Relaxed structures: amorphous Sb17As6Te40Se37

A learned potential made each cell by melting and quenching, and DFT then relaxed it at 0 K.

A cell of the glass, with its volume free (As6Sb16Se36Te39), relaxed in r2SCAN+rVV10:
97
Lattice="14.732 0 0 0 14.732 0 0 0 14.732" pbc="T T T"
Sb 9.017 0.176 0.007
As 2.811 2.778 0.208
Se 2.381 7.404 0.338
Te 8.393 12.171 0.31
Se 5.161 2.474 0.378
Se 10.584 9.028 0.485
Te 10.301 4.073 0.649
Te 6.831 8.714 0.772
As 0.805 5.688 1.006
Te 6.349 6.021 1.078
Sb 0.182 9.412 1.111
Se 2.662 0.577 1.342
Se 11.199 0.166 1.494
Sb 0.15 14.584 1.541
Se 14.156 2.423 1.706
Se 13.82 7.125 1.929
Se 4.841 9.908 1.868
Se 12.969 11.064 2.032
Te 10.25 6.263 2.629
Se 5.904 13.821 2.593
Se 2.536 12.181 2.66
Sb 3.509 7.165 2.816
Se 2.123 4.933 2.941
Se 8.005 1.78 3.213
Te 9.686 12.457 3.161
Te 7.748 5.575 3.481
Sb 10.542 2.304 3.755
As 7.774 14.14 4.046
Te 4.512 2.975 4.169
Te 13.31 4.537 4.248
Se 1.664 8.429 4.289
Se 10.684 8.843 4.449
Te 5.567 10.082 4.368
Sb 0.644 11.571 4.41
Sb 4.355 12.893 4.498
Te 2.561 0.931 4.698
Se 0.013 14.087 4.771
Se 11.002 0.264 5.317
Sb 8.942 10.658 5.482
Te 4.902 6.496 5.661
Se 13.238 6.66 5.666
Te 6.616 2.305 5.788
As 10.886 7.005 6.026
Te 13.98 2.683 6.116
Se 10.107 3.605 6.058
Sb 3.163 9.074 6.322
Se 2.294 11.699 6.46
Te 3.118 4.653 6.727
Se 10.952 11.855 6.738
Te 6.909 13.146 6.712
As 11.51 1.923 7.004
Se 13.753 9.967 6.999
Te 13.886 14.055 7.48
Te 2.572 1.075 7.567
Te 7.592 6.213 7.563
Te 6.081 10.805 8.022
Te 0.788 8.348 8.052
Te 4.838 2.65 8.178
Se 8.453 9.676 8.163
Te 11.269 8.181 8.381
Sb 0.315 11.568 8.605
Sb 14.303 5.009 8.788
Te 8.941 0.967 9.044
Te 9.808 12.043 9.007
Se 5.71 7.047 9.141
Te 2.348 5.541 9.349
Te 9.749 6.039 9.391
Te 6.232 0.279 9.647
Te 12.163 13.815 9.877
Te 4.109 12.415 10.001
Se 14.16 2.795 10.167
Se 7.469 4.047 10.384
Se 3.775 9.829 10.376
Se 1.842 13.461 10.626
Se 13.364 11.8 10.842
Te 13.518 6.802 10.943
As 6.758 6.201 11.185
Te 10.684 10.318 11.212
Te 9.759 2.003 11.417
Te 7.913 9.921 11.575
Te 1.55 9.82 11.658
Se 5.741 0.98 12.092
Se 0.843 5.96 12.27
Se 2.465 2.402 12.533
Se 4.902 5.282 12.495
Te 7.041 12.312 12.499
Sb 0.078 3.465 12.586
Se 10.5 14.555 12.614
Sb 6.612 3.344 12.96
Te 11.653 5.433 13.185
Te 9.903 7.614 13.228
Sb 2.363 13.833 13.16
Se 13.772 9.334 13.469
Se 14.532 14.15 13.667
Te 2.629 11.047 13.889
Sb 11.981 11.078 14.323
Sb 12.292 2.011 14.694

A cell of the glass, with its volume free (As6Sb18Se38Te41), relaxed in r2SCAN+rVV10:
103
Lattice="15.1354 0 0 0 15.1354 0 0 0 15.1354" pbc="T T T"
Te 14.933 6.197 0.098
Te 11.564 9.316 0.302
Se 5.251 0.552 0.638
Se 4.845 8.983 0.606
Se 1.067 9.729 0.68
Se 11.367 6.827 0.774
Te 7.987 0.413 0.874
Se 10.864 0.671 0.958
Se 13.605 12.421 1.033
Te 7.507 9.431 1.327
Se 1.67 14.654 1.82
Sb 14.191 14.978 1.755
Sb 10.742 13.168 1.864
As 2.249 2.727 2.041
Sb 3.145 10.593 2.036
Se 14.96 3.033 2.193
Te 5.312 4.995 2.433
Se 9.153 3.563 2.504
Se 2.739 5.106 2.555
Te 10.119 10.184 2.627
As 11.227 2.382 2.664
Se 8.18 13.714 2.773
Sb 13.4 11.177 3.333
Sb 11.551 7.415 3.424
Se 3.09 8.613 3.729
Se 8.994 6.914 3.907
Se 14.738 7.425 3.878
Te 6.269 9.819 3.88
Te 4.84 13.96 4.003
Se 0.777 11.562 4.058
Se 12.032 13.249 4.202
Se 2.673 2.264 4.334
Se 12.016 5.01 4.358
Sb 2.159 14.821 4.351
As 9.62 4.713 4.633
Se 10.945 1.345 4.833
Te 6.205 5.427 5.039
Sb 8.45 0.67 5.101
Te 8.171 11.365 5.087
Sb 1.02 9.195 5.249
Te 0.062 5.629 5.73
Te 2.818 5.853 5.736
Te 14.521 0.92 6.11
Sb 5.67 2.845 6.191
Te 4.369 12.316 6.183
Te 11.148 8.464 6.453
Se 9.482 14.011 6.755
Te 13.117 10.312 6.942
Se 8.046 2.439 7.14
Te 0.912 2.837 7.44
Sb 6.552 8.14 7.474
Se 3.324 9.372 7.589
Te 9.074 9.952 7.641
Te -0.001 13.803 7.658
Te 2.796 14.003 7.696
Se 7.881 6.045 7.861
Se 3.658 7.017 7.954
Se 4.576 3.924 8.301
Se 7.714 13.662 8.261
Te 12.06 1.817 8.533
Se 0.097 7.597 9.388
As 8.26 0.48 9.615
Te 11.521 14.416 9.615
Sb 13.467 9.455 9.731
Sb 14.653 3.5 9.875
Sb 6.641 3.586 9.862
Te 10.365 3.395 10.02
Se 6.179 8.696 9.99
Se 9.971 8.832 9.984
Sb 2.216 9.508 9.967
Te 0.238 11.536 9.994
Se 5.927 0.996 10.051
Se 1.83 4.642 10.554
Te 4.291 11.736 10.621
Sb 8.163 7.123 10.7
Sb 2.696 2.199 10.891
Se 0.204 1.46 11.324
Te 2.672 13.893 11.256
Se 5.291 5.215 11.525
Te 10.895 11.347 11.701
As 11.137 0.305 11.997
Se 8.727 14.974 12.023
Sb 14.772 6.748 12.227
Te 11.838 6.467 12.304
Te 8.131 11.223 12.267
Te 11.779 3.733 12.414
Se 2.453 7.619 12.633
Se 14.07 9.171 12.849
Te 7.599 2.349 13.154
As 5.35 0.763 13.33
Sb 1.496 10.108 13.323
Te 11.931 13.34 13.339
Se 3.508 2.307 13.394
Te 8.206 8.236 13.434
Te 4.675 10.331 13.366
Te 6.015 4.634 13.93
Te 2.069 13.502 13.903
Se 14.228 0.435 14.426
Te 8.539 5.738 14.642
Te 4.74 12.88 14.649
Te 14.555 3.292 14.81
Te 7.941 12.107 14.85
Te 2.553 6.36 14.892

A cell of the glass, with its volume free (As6Sb16Se36Te39), relaxed in r2SCAN+rVV10:
97
Lattice="14.5933 0 0 0 14.5933 0 0 0 14.5933" pbc="T T T"
Te 12.114 14.143 0.091
Te 5.657 5.163 0.213
Sb 6.467 8.466 0.208
Se 2.917 13.36 0.255
Te 8.654 10.299 0.56
Se 7.902 6.26 0.706
Sb 2.111 5.619 0.906
Te 12.403 11.211 0.995
As 6.022 1.048 1.179
Se 0.546 1.62 1.197
Se 14.172 5.759 1.445
Te 1.234 9.993 1.595
Se 4.159 2.466 1.76
Se 11.093 7.294 1.954
Te 11.331 3.273 2.191
Te 6.599 12.172 2.288
Sb 2.105 0.094 2.636
Se 3.386 10.043 2.993
Se 7.312 1.573 3.109
Te 11.912 9.414 3.165
Se 0.23 12.803 3.243
Sb 8.764 14.011 3.203
Sb 14.019 3.933 3.275
Te 5.537 6.662 3.402
Te 2.787 7.015 3.782
As 14.381 8.168 3.788
As 10.677 6.093 4.012
Te 11.073 1.578 4.348
Se 2.23 4.515 4.336
Se 6.48 10.725 4.381
Se 4.248 13.665 4.98
Se 1.26 1.457 5.078
Te 13.146 6.089 5.18
Sb 2.206 11.342 5.215
Se 11.772 11.918 5.216
Sb 13.716 13.969 5.339
Se 9.919 7.906 5.427
Se 8.496 4.375 5.472
Se 0.203 9.533 5.751
Se 8.324 13.896 5.764
Se 5.078 2.562 5.971
Te 5.912 7.428 6.025
Sb 6.181 12.476 6.355
Te 10.825 3.551 6.493
Sb 2.868 0.386 6.818
Te 1.3 4.924 6.951
Se 8.785 10.617 6.968
Sb 7.321 2.213 7.225
Sb 8.461 6.461 7.192
Se 3.755 10.483 7.317
Sb 4.633 4.823 7.439
Sb 2.392 8.198 7.43
Te 0.731 12.94 7.448
As 11.11 11.442 7.474
Te 13.629 2.385 7.917
Se 11.867 9.226 8.037
Te 11.293 0.819 8.453
Se 6.113 0.271 8.701
Se 6.857 4.387 8.82
Te 10.879 5.594 8.843
Te 8.098 9.114 8.835
Se 4.323 7.157 9.138
Se 0.377 5.784 9.517
Te 8.145 13.495 9.506
Se 1.002 8.745 9.565
Te 3.245 3.243 9.731
Se 6.419 11.553 10.043
Te 12.884 10.067 10.225
Te 2.313 11.341 10.217
Se 9.918 3.748 10.383
Te 13.982 3.514 10.463
Te 12.289 13.759 10.476
Te 3.51 13.899 10.836
Sb 2.759 5.818 10.956
Te 4.526 9.375 11.222
Te 10.691 11.278 11.528
Te 1.103 0.327 11.668
Te 5.032 2.329 11.753
Te 5.8 5.097 11.986
Te 6.981 7.975 12.013
Te 12.934 6.333 12.126
Te 12.214 1.288 12.421
Se 9.369 4.715 12.44
As 7.163 11.596 12.433
Se 0.924 11.148 12.461
Sb 8.589 0.652 12.7
Te 10.149 8.817 13.084
Se 6.493 13.763 13.135
Se 1.63 4.187 13.257
Se 5.011 10.883 13.323
Te 11.626 4.536 13.729
As 0.826 13.176 13.729
Te 12.871 8.669 13.8
Sb 2.658 1.842 14.055
Se 7.308 2.423 14.161
Te 1.984 8.144 14.176
Se 9.584 13.644 14.491

A cell of the glass, with its volume free (As6Sb18Se38Te41), relaxed in r2SCAN+rVV10:
103
Lattice="15.0252 0 0 0 15.0252 0 0 0 15.0252" pbc="T T T"
Te 1.512 13.994 0.029
Sb 4.363 14.061 0.015
Se 14.492 7.9 0.098
Se 6.431 11.145 0.343
As 14.361 2.117 0.63
Se 7.972 14.922 0.567
Sb 2.956 3.559 0.729
Te 10.941 8.907 0.712
Se 0.459 4.361 0.875
Te 11.994 14.813 0.873
Sb 5.347 8.814 0.964
Te 12.894 12.15 1.025
Sb 1.061 10.685 1.122
Te 10.167 2.726 1.236
Te 11.418 5.239 1.301
Se 3.866 5.818 1.792
Se 0.878 0.648 1.873
Se 7.451 7.564 2.062
Sb 6.355 5.174 2.256
Se 9.268 11.047 2.459
Se 5.598 2.014 2.623
Se 1.858 8.603 2.606
Se 2.537 12.059 2.814
Te 4.563 14.782 3.073
Se 5.347 9.686 3.519
Te 8.013 12.817 3.843
Te 10.268 5.721 3.911
Te 9.613 2.763 3.996
Te 12.653 12.747 3.963
Te 14.656 3.133 4.063
As 3.088 10.054 4.117
Te 14.445 10.618 4.056
Se 14.9 5.679 4.216
Te 9.995 14.846 4.213
Te 12.463 8.626 4.251
Se 6.191 5.395 4.808
Sb 10.269 10.603 4.815
Se 2.967 0.426 5.125
Te 3.223 2.928 5.264
Sb 6.112 2.855 5.278
Te 2.095 6.392 5.549
Se 8.511 8.673 5.579
Se 6.266 14.886 6.359
Se 14.532 2.59 6.601
Te 5.168 12.554 6.728
Sb 13.61 5.07 6.936
Se 4.462 7.277 6.973
Te 9.751 5.893 7.082
Te 8.72 14.977 7.12
Te 12.451 8.702 7.153
Te 10.529 3.29 7.381
Te 12.513 14.857 7.4
Te 7.983 10.226 7.534
Se 0.86 5.994 7.829
As 4.098 9.447 7.843
Se 6.461 3.721 7.945
Te 13.703 11.021 7.986
Se 11.547 12.561 8.033
Se 1.687 9.521 8.273
Sb 7.114 6.194 8.583
Sb 3.898 4.028 8.716
Te 1.666 14.684 8.821
Te 4.08 13.111 9.18
Te 13.173 5.448 9.776
Te 8.447 0.076 9.92
Te 13.232 0.679 9.948
Se 4.66 1.842 9.901
Te 8.592 9.028 9.946
Se 8.481 12.506 10.013
Te 11.526 3.223 10.097
Se 4.693 9.322 10.204
Se 1.139 3.296 10.275
Te 14.929 13.143 10.296
Se 4.795 5.816 10.468
Se 8.336 5.112 10.649
Se 11.007 9.665 10.576
Sb 2.268 10.086 10.737
Se 14.51 8.546 11.102
Sb 2.505 1.265 11.172
Sb 10.822 12.174 11.435
As 6.31 4.225 11.63
Te 6.118 12.631 11.638
Te 1.404 7.014 11.769
Te 11.022 6.323 12.468
Te 3.433 12.741 12.551
Sb 0.44 4.133 12.728
Se 8.53 2.427 12.836
Te 6.875 7.865 13.142
Sb 8.74 14.799 13.115
Te 11.636 0.088 13.214
Se 3.035 4.242 13.214
As 7.322 10.745 13.204
Te 13.478 11.6 13.162
Te 12.217 4.021 13.268
Sb 12.78 8.795 13.333
Se 14.908 1.571 13.38
Se 9.445 11.832 13.707
Se 4.779 1.273 13.831
Se 6.242 5.385 13.76
Se 2.621 9.793 14.023
As 1.758 7.564 14.361
Sb 9.271 6.824 14.825
Sb 7.024 2.261 14.967

A cell of the glass, with its volume free (As6Sb16Se36Te39), relaxed in r2SCAN+rVV10:
97
Lattice="14.7344 0 0 0 14.7344 0 0 0 14.7344" pbc="T T T"
Te 14.602 0.453 0.039
Te 9.41 1.197 0.588
Se 0.141 10.408 0.675
Te 3.307 8.714 0.934
Sb 12.18 10.416 0.915
Sb 12.216 5.074 0.995
Te 4.749 11.222 1.037
Te 6.207 7.348 1.252
Se 11.89 13 1.266
Te 1.632 13.72 1.578
Se 6.276 13.743 1.602
Sb 4.035 0.747 1.722
Se 6.127 2.93 1.725
Te 8.474 5.63 1.662
Te 9.192 9.888 1.743
Se 2.22 2.933 2.14
Sb 4.277 4.633 2.444
Te 14.363 5.721 2.649
Te 10.197 7.511 2.763
As 0.329 9.183 2.754
Te 13.216 1.827 3.258
Te 6.446 9.161 3.353
Se 12.745 9.718 3.407
Te 10.34 12.851 3.392
Sb 7.118 1.823 3.949
Te 10.733 0.82 4.013
Se 1.495 10.932 4.004
Se 4.356 7.903 4.439
Te 0.345 0.144 4.526
As 4.576 13.676 4.581
Te 9.674 4.379 5.034
Te 12.835 5.894 5.019
Se 4.927 1.224 5.23
Se 7.124 4.036 5.314
Se 6.36 12.331 5.632
Se 0.786 7.966 5.708
Te 9.165 9.689 5.736
Se 3.175 5.243 5.789
Sb 2.861 9.575 5.787
Te 8.369 13.849 5.839
Te 2.641 13.211 6.294
Se 14.393 4.525 6.468
As 12.557 13.429 6.584
Sb 12.908 9.699 6.763
Se 14.052 0.566 6.853
Te 10.503 2.571 6.92
As 1.418 6.131 7.164
Se 10.672 10.878 7.428
Te 8.036 7.951 7.525
Se 11.122 6.537 7.637
Se 14.093 11.848 7.635
Te 4.991 5.428 7.654
Se 2.674 2.221 7.898
Te 6.056 9.673 8.435
Se 11.08 14.266 8.387
Se 6.481 1.84 8.477
Te 4.002 7.734 8.845
Te 4.015 13.207 8.816
Te 11.397 4.511 9.028
Te 13.43 7.947 9.017
Sb 0.51 2.474 9.281
Sb 7.664 13.551 9.583
Se 7.299 5.688 9.656
Sb 4.245 1.257 9.763
Te 0.992 9.357 9.863
Se 12.735 13.913 10.063
Sb 8.076 3.004 10.214
Se 9.17 11.523 10.484
Te 1.11 4.984 10.577
Sb 10.391 8.549 10.712
Te 1.425 13.362 10.75
Se 8.882 0.469 11.205
Se 1.456 1.118 11.342
Te 3.654 4.099 11.331
Se 5.723 13.3 11.285
Se 10.842 5.975 11.521
Sb 5.992 5.778 11.844
Te 4.361 10.561 11.821
Te 12.193 10.225 12.226
Sb 11.37 14.176 12.229
As 7.738 10.905 12.32
Se 6.627 3.281 12.398
Se 12.293 1.895 12.515
As 13.055 6.624 12.573
Se 8.591 8.651 12.638
Te 0.283 9.338 12.589
Te 3.113 8.277 12.908
Te 14.1 13.097 12.983
Te 10.164 3.013 13.432
Se 13.888 4.687 13.705
Te 3.166 12.242 13.718
Se 4.047 1.174 13.903
Sb 7.37 14.318 14.014
Se 8.88 12.152 14.116
Sb 2.398 3.166 14.158
Se 11.83 7.385 14.55
Se 4.043 5.157 14.655

A cell of the glass, with its volume free (As6Sb18Se38Te41), relaxed in r2SCAN+rVV10:
103
Lattice="14.9799 0 0 0 14.9799 0 0 0 14.9799" pbc="T T T"
Se 1.605 8.903 0.099
Te 4.721 0.454 0.224
Se 5.881 3.04 0.164
Te 10.988 14.519 0.266
Te 5.603 10.824 0.646
Te 2.082 1.967 0.944
Se 4.598 6.828 0.925
Sb 13.658 8.025 0.869
Se 14.167 5.248 1.27
Se 11.033 7.597 1.369
Se 13.189 10.858 1.419
Te 12.5 1.126 1.998
Sb 10.587 10.361 1.97
Te 9.435 2.99 2.122
Te 1.883 12.021 2.257
Te 14.818 14.704 2.408
Sb 2.145 7.991 2.458
Se 10.342 12.949 2.847
Se 7.958 9.527 2.887
Te 6.809 11.803 3.061
Te 7.978 0.822 3.287
Se 14.611 8.429 3.324
Te 2.501 4.338 3.371
Te 7.845 4.925 3.373
Se 3.135 10.23 3.47
Sb 5.751 2.488 3.625
Te 4.69 14.569 3.638
Sb 14.082 5.497 3.813
Se 11.455 5.879 4.073
Te 5.603 7.376 4.374
Se 11.498 9.569 4.434
Te 14.315 12.803 4.429
Se 13.526 2.89 4.643
Se 2.258 2.282 4.883
Sb 11.159 12.39 5.265
Te 3.308 5.922 5.579
Sb 9.133 9.4 5.597
Se 11.273 0.082 5.79
Se 8.537 11.921 5.839
Te 3.578 14.44 6.121
Se 5.531 2.762 6.23
As 0.3 2.626 6.253
Te 11.481 4.621 6.317
Te 5.311 9.336 6.293
Te 1.384 8.549 6.537
Te 9.175 2.377 6.611
As 7.278 4.367 6.683
Te 0.04 14.178 6.694
Te 0.561 5.213 6.903
Sb 12.655 8.303 6.984
Se 14.473 10.145 7.179
Se 9.837 6.398 7.362
Te 5.636 13.241 7.57
Se 10.95 10.082 7.745
As 12.506 14.461 7.733
Te 7.163 0.548 8.22
Te 6.87 8.432 8.375
Te 12.918 1.921 8.71
As 2.71 8.526 8.906
Se 3.306 10.87 8.94
Te 4.993 6.13 8.98
Se 6.923 4.426 9.1
Te 7.895 11.503 9.148
Te 10.254 2.457 9.221
Se 13.145 7.126 9.418
Te 3.45 3.615 9.527
Te 9.183 13.961 9.582
Te 0.96 4.773 9.67
Se 14.552 12.024 9.845
Sb 10.753 6.328 9.878
Te 2.87 14.24 9.913
Se 0.8 0.664 10.338
Sb 12.159 10.139 10.383
Se 1.088 8.679 10.626
Se 9.825 8.65 10.747
Sb 1.784 11.262 11.036
Se 11.132 12.331 11.281
Sb 13.844 14.042 11.35
Se 7.041 2.094 11.639
Te 7.088 11.373 11.848
As 6.276 14.68 11.802
As 6.578 8.782 11.966
Se 3.877 14.977 12.24
Se 5.646 5.68 12.463
Te 0.567 4.576 12.727
Te 10.857 0.89 12.779
Sb 4.685 3.227 12.756
Se 4.391 9.414 12.793
Se 13.08 9.344 12.925
Te 13.276 2.916 13.039
Te 9.314 4.666 12.967
Se 14.923 13.148 13.521
Sb 10.467 8.391 13.62
Sb 3.257 7.218 13.72
Sb 12.536 11.806 13.939
Sb 8.417 2.085 14.024
Se 6.994 14.274 14.042
Se 7.615 8.326 14.154
Se 9.773 10.814 14.334
Se 2.41 4.114 14.572
Te 11.69 4.75 14.555
Sb 6.842 5.817 14.805
Te 3.603 12.549 14.97
